Relaxed structures: In0.9375Ga0.0625As0.9375Sb0.0625/In0.625Al0.25Ga0.125As0.75Sb0.25 on InAs(001)

Each layer is strained to the substrate's lattice, and an alloy is one quasirandom cell.

Bulk In0.625Al0.25Ga0.125As0.75Sb0.25, strained in its (001) plane (4 Al, 12 As, 2 Ga, 10 In and 4 Sb atoms), relaxed in r2SCAN+rVV10:
32
Lattice="8.6069 0 0 0 8.6069 0 0 0 11.9591" pbc="T T T"
In 4.258 4.31 0.724
Al 4.246 8.592 0.717
In 0.083 8.521 0.809
In 0.076 4.384 0.856
As 6.33 8.591 2.062
As 6.413 4.319 2.184
As 2.308 8.592 2.295
As 2.237 4.318 2.417
In 6.333 2.124 3.625
In 6.321 6.483 3.647
Al 2.293 2.116 3.673
Ga 2.293 6.493 3.701
Sb 0.08 2.167 5.117
Sb 0.081 6.442 5.126
As 4.22 2.07 5.223
As 4.221 6.539 5.224
Ga 4.296 8.594 6.619
In 4.257 4.319 6.691
In 8.55 0.006 6.808
In 0.08 4.299 6.903
As 6.28 8.584 8.113
As 6.403 4.321 8.227
Sb 2.272 8.596 8.317
As 2.247 4.327 8.438
In 6.29 2.117 9.664
In 6.388 6.484 9.745
Al 2.296 2.227 9.751
Al 2.193 6.393 9.83
Sb 0.063 2.16 11.143
As 0.085 6.442 11.15
As 4.199 2.061 11.281
As 4.197 6.541 11.265

A superlattice of the two layers (6 Al, 41 As, 4 Ga, 38 In and 7 Sb atoms), relaxed in r2SCAN:
96
Lattice="8.6069 0 0 0 8.6069 0 0 0 36.2122" pbc="T T T"
In 4.254 0.01 0.712
In 4.258 4.294 0.683
In 0.014 4.301 0.818
In 0.023 0 0.953
As 6.402 4.307 2.238
As 2.18 4.305 2.306
As 6.37 8.605 2.312
As 2.22 0 2.391
In 6.385 2.182 3.803
In 6.396 6.425 3.817
In 2.206 2.185 3.857
In 2.195 6.423 3.868
As 8.586 2.155 5.247
As 8.587 6.453 5.294
As 4.311 2.253 5.443
As 4.31 6.353 5.447
In 8.597 0.026 6.783
In 8.597 4.279 6.786
In 4.305 -0.001 6.868
Ga 4.305 4.302 6.856
As 2.224 4.281 8.236
As 6.376 4.281 8.243
As 2.118 0.022 8.334
As 6.483 0.023 8.343
In 2.083 6.426 9.772
In 6.526 6.425 9.771
In 2.166 2.181 9.86
In 6.442 2.182 9.859
As 4.308 2.16 11.41
As 8.605 2.191 11.374
As 8.605 6.416 11.373
Sb 4.308 6.453 11.416
In 8.601 0.003 12.857
In 4.321 0.095 13.024
In 4.319 4.215 13.038
In 8.604 4.3 12.966
As 2.11 0.019 14.438
As 6.511 0.021 14.484
As 2.145 4.285 14.513
As 6.476 4.285 14.548
In 2.134 2.122 16.011
In 2.161 6.485 15.972
In 6.464 6.481 16.028
In 6.49 2.128 16.07
As 4.285 2.033 17.539
As 0.037 6.448 17.531
As 4.287 6.57 17.532
As 0.038 2.16 17.581
In 4.269 4.304 18.918
Al 4.288 8.603 18.96
In 0.079 4.317 19.092
In 0.061 8.595 19.056
As 6.337 0.001 20.339
As 6.409 4.301 20.412
As 2.319 8.605 20.504
As 2.256 4.304 20.626
Al 2.316 2.114 21.896
In 6.328 2.137 21.893
Ga 2.296 6.493 21.904
In 6.342 6.469 21.876
Sb 0.101 2.168 23.345
Sb 0.1 6.44 23.357
As 4.224 6.533 23.436
As 4.214 2.073 23.474
Ga 4.293 8.584 24.845
In 4.249 4.328 24.93
In 8.557 0.008 25.038
In 0.082 4.296 25.132
As 6.28 8.583 26.336
As 6.402 4.319 26.456
Sb 2.279 8.591 26.556
As 2.242 4.328 26.679
In 6.288 2.113 27.894
Al 2.304 2.228 27.985
In 6.389 6.485 27.969
Al 2.198 6.39 28.07
Sb 0.065 2.151 29.369
As 0.083 6.45 29.373
As 4.201 2.067 29.521
As 4.201 6.534 29.504
In 4.261 4.311 30.945
Al 4.235 8.591 30.905
In 0.056 4.388 31.02
In 0.079 8.518 31.004
As 6.32 8.588 32.243
As 6.429 4.322 32.401
As 2.304 8.59 32.492
As 2.197 4.32 32.594
In 6.358 2.107 33.817
Al 2.265 2.128 33.853
Ga 2.272 6.48 33.895
In 6.327 6.502 33.852
Sb 0.082 2.099 35.353
As 4.211 2.141 35.353
Sb 0.076 6.506 35.358
As 4.209 6.466 35.397
